Relaxed crystal structures

Li3BN2 (P21/c), relaxed in r2SCANh:
{"group": "P2_1/c", "cell": {"a": 5.098, "b": 7.025, "c": 6.709, "beta": 112.91}, "sites": [["Li", "4e", 0.2431, 0.2077, 0.3137], ["Li", "4e", 0.2484, 0.5118, 0.1247], ["Li", "4e", 0.2502, 0.5161, 0.501], ["B", "4e", 0.2849, 0.6805, 0.8238], ["N", "4e", 0.0654, 0.562, 0.7815], ["N", "4e", 0.4942, 0.2032, 0.1342]]}

LiMgBN2 (I-4m2), relaxed in r2SCANh:
{"group": "I-4m2", "cell": {"a": 3.761, "c": 8.854}, "sites": [["B", "2a", 0, 0, 0], ["N", "4e", 0, 0, 0.1506], ["Li", "2c", 0, 0.5, 0.25], ["Mg", "2d", 0, 0.5, 0.75]]}

LaBN2 (R-3c), relaxed in r2SCANh:
{"group": "R-3c", "cell": {"a": 12.245, "c": 7.197}, "sites": [["La", "18e", 0.5458, 0, 0.25], ["B", "18e", 0.8815, 0, 0.25], ["N", "18e", 0.121, 0, 0.25], ["N", "18e", 0.7608, 0, 0.25]]}

Li3B3N4 (Pbcm), relaxed in r2SCANh:
{"group": "Pbcm", "cell": {"a": 11.461, "b": 4.464, "c": 6.559}, "sites": [["Li", "4c", 0.1127, 0.25, 0], ["Li", "4c", 0.794, 0.25, 0], ["Li", "4d", 0.0574, 0.5955, 0.25], ["B", "4d", 0.2242, 0.1144, 0.25], ["B", "4d", 0.3384, 0.5946, 0.25], ["B", "4d", 0.4446, 0.0977, 0.25], ["N", "4d", 0.1087, 0.993, 0.25], ["N", "4d", 0.2299, 0.4389, 0.25], ["N", "4d", 0.3349, 0.9298, 0.25], ["N", "4d", 0.4475, 0.4284, 0.25]]}

Li3B13N14 (Pc), relaxed in r2SCANh:
{"group": "Pc", "cell": {"a": 3.889, "b": 36.3, "c": 4.342, "beta": 109.93}, "sites": [["Li", "2a", 0, 0.0383, 0.585], ["Li", "2a", 0.3217, 0.0704, 0.3225], ["Li", "2a", 0.5458, 0.0171, 0.1207], ["N", "2a", -0.4647, 0.0356, 0.686], ["B", "2a", -0.3208, 0.069, -0.1457], ["N", "2a", -0.2205, 0.0711, 0.206], ["B", "2a", -0.2171, 0.1053, 0.3654], ["N", "2a", -0.2586, 0.1045, 0.6885], ["B", "2a", -0.2184, 0.1391, -0.1337], ["N", "2a", -0.207, 0.1399, 0.2028], ["B", "2a", -0.194, 0.174, 0.3739], ["N", "2a", -0.1937, 0.1736, 0.707], ["B", "2a", -0.1788, 0.208, -0.1215], ["N", "2a", -0.1799, 0.2082, 0.2111], ["B", "2a", -0.1672, 0.2425, 0.382], ["N", "2a", -0.1663, 0.2424, 0.7153], ["B", "2a", -0.1566, 0.2767, -0.1148], ["N", "2a", -0.1566, 0.2768, 0.2182], ["B", "2a", -0.1485, 0.3111, 0.3877], ["N", "2a", -0.1485, 0.3111, 0.7207], ["B", "2a", -0.1421, 0.3454, -0.1104], ["N", "2a", -0.142, 0.3455, 0.2226], ["B", "2a", -0.1371, 0.3798, 0.3911], ["N", "2a", -0.1371, 0.3798, 0.7241], ["B", "2a", -0.1335, 0.4141, -0.1078], ["N", "2a", -0.1335, 0.4141, 0.2252], ["B", "2a", -0.1313, 0.4485, 0.3928], ["N", "2a", -0.1313, 0.4485, 0.7258], ["B", "2a", -0.1302, 0.4828, -0.1068], ["N", "2a", -0.1302, 0.4828, 0.2262]]}

Li3B13N14 (P1), relaxed in r2SCANh:
{"group": "P1", "cell": {"a": 3.969, "b": 36.82, "c": 4.341, "alpha": 91.83, "beta": 104.46, "gamma": 66.55}, "sites": [["Li", "1a", -0.1242, 0.0981, 0.8484], ["Li", "1a", 0.316, 0.0414, 0.691], ["Li", "1a", -0.2932, 0.0537, 0.0523], ["Li", "1a", -0.7135, 1.0025, 0.1126], ["Li", "1a", -0.7675, 0.9509, 0.6856], ["Li", "1a", -0.2472, 1.0089, 0.4277], ["N", "1a", -0.1568, -0.0035, 0.8782], ["B", "1a", -0.1697, -0.0389, 0.986], ["N", "1a", 0.2202, 0.0572, 0.2135], ["B", "1a", 0.2515, 0.0921, 0.3496], ["N", "1a", 0.3487, 0.0938, 0.694], ["B", "1a", 0.2203, 0.1306, 0.8329], ["N", "1a", 0.1758, 0.1302, 0.1577], ["B", "1a", 0.1192, 0.1666, 0.3196], ["N", "1a", 0.126, 0.1674, 0.6549], ["B", "1a", 0.0649, 0.2032, 0.8176], ["N", "1a", 0.0642, 0.2027, 0.1504], ["B", "1a", 0.0233, 0.2382, 0.3175], ["N", "1a", 0.0187, 0.2386, 0.6496], ["B", "1a", -0.0077, 0.2735, 0.8199], ["N", "1a", -0.0079, 0.2733, 0.1529], ["B", "1a", -0.0262, 0.3079, 0.325], ["N", "1a", -0.0275, 0.3081, 0.6578], ["B", "1a", -0.0382, 0.3424, 0.8316], ["N", "1a", -0.0388, 0.3424, 0.1645], ["B", "1a", -0.0446, 0.3765, 0.3394], ["N", "1a", -0.045, 0.3765, 0.6724], ["B", "1a", -0.0475, 0.4105, 0.848], ["N", "1a", -0.0477, 0.4105, 0.181], ["B", "1a", -0.0479, 0.4444, 0.3571], ["N", "1a", -0.048, 0.4444, 0.6902], ["B", "1a", -0.0468, 0.4782, 0.8666], ["N", "1a", -0.0468, 0.4782, 0.1997], ["B", "1a", -0.0448, 0.512, 0.3763], ["N", "1a", -0.0447, 0.512, 0.7094], ["B", "1a", -0.0425, 0.5458, 0.8861], ["N", "1a", -0.0423, 0.5458, 0.2192], ["B", "1a", -0.0402, 0.5796, 0.3959], ["N", "1a", -0.0399, 0.5796, 0.729], ["B", "1a", -0.0383, 0.6134, 0.9055], ["N", "1a", -0.038, 0.6134, 0.2387], ["B", "1a", -0.0372, 0.6472, 0.415], ["N", "1a", -0.0368, 0.6472, 0.7482], ["B", "1a", -0.0375, 0.6811, 0.9242], ["N", "1a", -0.0371, 0.6811, 0.2573], ["B", "1a", -0.0399, 0.715, 0.4329], ["N", "1a", -0.0393, 0.7151, 0.7661], ["B", "1a", -0.0452, 0.7492, 0.9409], ["N", "1a", -0.0442, 0.7491, 0.2742], ["B", "1a", -0.0542, 0.7833, 0.4482], ["N", "1a", -0.0538, 0.7835, 0.7814], ["B", "1a", -0.0695, 0.8181, 0.954], ["N", "1a", -0.0673, 0.8177, 0.2874], ["B", "1a", -0.092, 0.8525, 0.4579], ["N", "1a", -0.0899, 0.8529, 0.7919], ["B", "1a", -0.1183, 0.8881, 0.9624], ["N", "1a", -0.125, 0.8873, 0.2927], ["B", "1a", -0.1737, 0.9234, 0.4539], ["N", "1a", -0.1613, 0.9242, 0.7961], ["N", "1a", -0.2091, 0.958, 0.3016]]}

Li3B13N14 (Pm), relaxed in r2SCANh:
{"group": "Pm", "cell": {"a": 28.569, "b": 2.522, "c": 3.812, "beta": 95.61}, "sites": [["Li", "1a", 0.9583, 0, 0.543], ["Li", "1b", 0.0262, 0.5, 0.8373], ["Li", "1b", 0.9394, 0.5, 0.0226], ["N", "1a", -0.0091, 0, 0.0662], ["B", "1a", 0.0325, 0, 0.2775], ["N", "1b", 0.059, 0.5, 0.3881], ["B", "1b", 0.1074, 0.5, 0.5383], ["N", "1a", 0.1312, 0, 0.6187], ["B", "1a", 0.1786, 0, 0.7904], ["N", "1b", 0.2018, 0.5, 0.8769], ["B", "1b", 0.2487, 0.5, 0.0591], ["N", "1a", 0.2716, 0, 0.1497], ["B", "1a", 0.3182, 0, 0.3368], ["N", "1b", 0.341, 0.5, 0.4294], ["B", "1b", 0.3874, 0.5, 0.6186], ["N", "1a", 0.4102, 0, 0.7119], ["B", "1a", 0.4566, 0, 0.9017], ["N", "1b", 0.4794, 0.5, 0.9952], ["B", "1b", 0.5258, 0.5, 0.1844], ["N", "1a", 0.5486, 0, 0.2775], ["B", "1a", 0.5951, 0, 0.465], ["N", "1b", 0.618, 0.5, 0.5569], ["B", "1b", 0.6648, 0.5, 0.7404], ["N", "1a", 0.6878, 0, 0.83], ["B", "1a", 0.7351, 0, 1.0049], ["N", "1b", 0.7584, 0.5, 0.0894], ["B", "1b", 0.8066, 0.5, 0.2472], ["N", "1a", 0.8304, 0, 0.3214], ["B", "1a", 0.88, 0, 0.451], ["N", "1b", 0.9056, 0.5, 0.5056]]}

Li3B13N14 (P21), relaxed in r2SCANh:
{"group": "P2_1", "cell": {"a": 4.33, "b": 4.984, "c": 26.715, "beta": 91.96}, "sites": [["Li", "2a", 0.2668, 0.5236, 0.0055], ["Li", "2a", 0.7877, 0.5, 0.0406], ["Li", "2a", 0.7599, 0.0023, 0.0863], ["B", "2a", 0.2583, 0.0256, 0.0486], ["N", "2a", 0.4703, 0.2206, 0.0485], ["N", "2a", 0.0496, 0.8279, 0.0446], ["B", "2a", 0.1001, -0.0132, 0.1777], ["B", "2a", 0.0988, 0.4871, 0.1784], ["B", "2a", 0.5967, 0.2383, 0.1772], ["B", "2a", 0.5973, 0.7359, 0.1778], ["N", "2a", 0.7645, -0.0129, 0.1748], ["N", "2a", 0.7653, 0.4871, 0.1782], ["N", "2a", 0.2649, 0.237, 0.179], ["N", "2a", 0.2658, 0.7369, 0.1793], ["N", "2a", 0.1253, -0.0127, 0.3069], ["N", "2a", 0.1254, 0.4873, 0.307], ["N", "2a", 0.6254, 0.2373, 0.3069], ["N", "2a", 0.6254, 0.7373, 0.3069], ["B", "2a", 0.7922, -0.0127, 0.307], ["B", "2a", 0.7923, 0.4873, 0.3069], ["B", "2a", 0.2922, 0.2373, 0.3069], ["B", "2a", 0.2922, 0.7373, 0.3069], ["B", "2a", 0.1538, -0.0128, 0.4356], ["B", "2a", 0.1538, 0.4872, 0.4356], ["B", "2a", 0.6538, 0.2372, 0.4356], ["B", "2a", 0.6538, 0.7372, 0.4356], ["N", "2a", 0.8207, -0.0128, 0.4356], ["N", "2a", 0.8207, 0.4872, 0.4356], ["N", "2a", 0.3207, 0.2372, 0.4356], ["N", "2a", 0.3207, 0.7372, 0.4356]]}

Li3B13N14 (P1), relaxed in r2SCANh:
{"group": "P1", "cell": {"a": 3.886, "b": 37.207, "c": 4.343, "alpha": 94.09, "beta": 109.93, "gamma": 77.27}, "sites": [["Li", "1a", -0.099, 0.04, 0.556], ["Li", "1a", 0.1545, 0.0721, 0.2921], ["Li", "1a", -0.5073, 0.0188, 0.0927], ["Li", "1a", 0.0661, 0.9634, 0.0594], ["Li", "1a", 0.4565, 0.9313, 0.7987], ["Li", "1a", -0.4343, 0.9846, 0.5944], ["N", "1a", -0.5583, 0.0373, 0.657], ["B", "1a", -0.4853, 0.0708, 0.824], ["N", "1a", -0.3894, 0.0728, 0.1756], ["B", "1a", -0.4578, 0.107, 0.3341], ["N", "1a", -0.4979, 0.1062, 0.657], ["B", "1a", -0.5294, 0.1408, 0.8341], ["N", "1a", -0.5192, 0.1416, 0.1707], ["B", "1a", -0.5757, 0.1757, 0.3414], ["N", "1a", -0.5749, 0.1753, 0.6745], ["B", "1a", -0.6288, 0.2097, 0.8459], ["N", "1a", -0.6307, 0.2099, 0.1785], ["B", "1a", -0.6853, 0.2442, 0.3497], ["N", "1a", -0.6843, 0.244, 0.6829], ["B", "1a", -0.7413, 0.2784, 0.8534], ["N", "1a", -0.7415, 0.2785, 0.1864], ["B", "1a", -0.7991, 0.3128, 0.3567], ["N", "1a", -0.7991, 0.3127, 0.6897], ["B", "1a", 0.1423, 0.3471, 0.8597], ["N", "1a", 0.1423, 0.3471, 0.1927], ["B", "1a", 0.0825, 0.3814, 0.3624], ["N", "1a", 0.0825, 0.3814, 0.6954], ["B", "1a", 0.0217, 0.4157, 0.8648], ["N", "1a", 0.0217, 0.4157, 0.1978], ["B", "1a", -0.0403, 0.4501, 0.3668], ["N", "1a", -0.0402, 0.4501, 0.6998], ["B", "1a", -0.1034, 0.4844, 0.8685], ["N", "1a", -0.1034, 0.4844, 0.2015], ["B", "1a", -0.1679, 0.5187, 0.3697], ["N", "1a", -0.1679, 0.5187, 0.7028], ["B", "1a", -0.2339, 0.5531, 0.8705], ["N", "1a", -0.2338, 0.5531, 0.2036], ["B", "1a", -0.3015, 0.5874, 0.3709], ["N", "1a", -0.3014, 0.5874, 0.7039], ["B", "1a", -0.3708, 0.6218, 0.8707], ["N", "1a", -0.3707, 0.6218, 0.2037], ["B", "1a", 0.5577, 0.6562, 0.3698], ["N", "1a", 0.5579, 0.6561, 0.7029], ["B", "1a", 0.484, 0.6905, 0.8683], ["N", "1a", 0.4841, 0.6905, 0.2014], ["B", "1a", 0.4075, 0.7249, 0.366], ["N", "1a", 0.4078, 0.7248, 0.6991], ["B", "1a", 0.328, 0.7591, 0.8627], ["N", "1a", 0.3287, 0.7593, 0.196], ["B", "1a", 0.2457, 0.7936, 0.3587], ["N", "1a", 0.2452, 0.7934, 0.6914], ["B", "1a", 0.1601, 0.8277, 0.8534], ["N", "1a", 0.1594, 0.8281, 0.1865], ["B", "1a", 0.062, 0.8625, 0.3446], ["N", "1a", 0.0756, 0.8618, 0.6814], ["B", "1a", -0.008, 0.8964, 0.8427], ["N", "1a", -0.0517, 0.8972, 0.1655], ["B", "1a", -0.1891, 0.9327, 0.3301], ["N", "1a", -0.0845, 0.9306, 0.6819], ["N", "1a", -0.4042, 0.9661, 0.1607]]}

Li3B13N14 (P21), relaxed in r2SCANh:
{"group": "P2_1", "cell": {"a": 3.928, "b": 4.332, "c": 36.109, "beta": 107.53}, "sites": [["Li", "2a", 0.1198, 0.276, 0.0222], ["Li", "2a", 0.2058, 0.7402, 0.0713], ["Li", "2a", 0.4547, 1.0879, -0.0182], ["N", "2a", -0.182, 0.9462, 0.0287], ["B", "2a", -0.2764, 1.0543, 0.0613], ["N", "2a", 0.5821, 0.3645, 0.0642], ["B", "2a", -0.2423, 0.5183, 0.0993], ["N", "2a", -0.2104, 0.858, 0.0987], ["B", "2a", -0.1121, 1.0231, 0.1355], ["N", "2a", -0.0998, 0.3557, 0.1359], ["B", "2a", -0.0244, 0.5222, 0.172], ["N", "2a", -0.0283, 0.8557, 0.1718], ["B", "2a", 0.0288, 1.0226, 0.2077], ["N", "2a", 0.036, 0.3557, 0.2079], ["B", "2a", 0.0654, 0.5224, 0.2433], ["N", "2a", 0.0676, 0.8557, 0.2433], ["B", "2a", 0.0814, 1.0224, 0.2783], ["N", "2a", 0.0833, 0.3557, 0.2784], ["B", "2a", 0.0842, 0.5224, 0.3129], ["N", "2a", 0.0857, 0.8557, 0.313], ["B", "2a", 0.0778, 1.0224, 0.3473], ["N", "2a", 0.0786, 0.3557, 0.3473], ["B", "2a", 0.0652, 0.5224, 0.3814], ["N", "2a", 0.0657, 0.8557, 0.3814], ["B", "2a", 0.0487, 1.0224, 0.4154], ["N", "2a", 0.0491, 0.3557, 0.4154], ["B", "2a", 0.03, 0.5225, 0.4492], ["N", "2a", 0.0302, 0.8557, 0.4493], ["B", "2a", 0.0101, 1.0225, 0.4831], ["N", "2a", 0.0102, 0.3558, 0.4831]]}
